Relaxed crystal structures

Ta3ZnN (Cmcm), relaxed in r2SCAN:
{"group": "Cmcm", "cell": {"a": 3.158, "b": 10.783, "c": 8.313}, "sites": [["Ta", "4c", 0, 0.0479, 0.25], ["Ta", "8f", 0, 0.3636, 0.0475], ["Zn", "4c", 0, 0.743, 0.25], ["N", "4a", 0, 0, 0]]}

TaMoN (P4/nmm), relaxed in LDA:
{"group": "P4/nmm", "origin": 2, "cell": {"a": 3.049, "c": 7.696}, "sites": [["Ta", "2c", 0.25, 0.25, 0.1631], ["Mo", "2c", 0.25, 0.25, 0.5969], ["N", "2c", 0.25, 0.25, 0.8749]]}
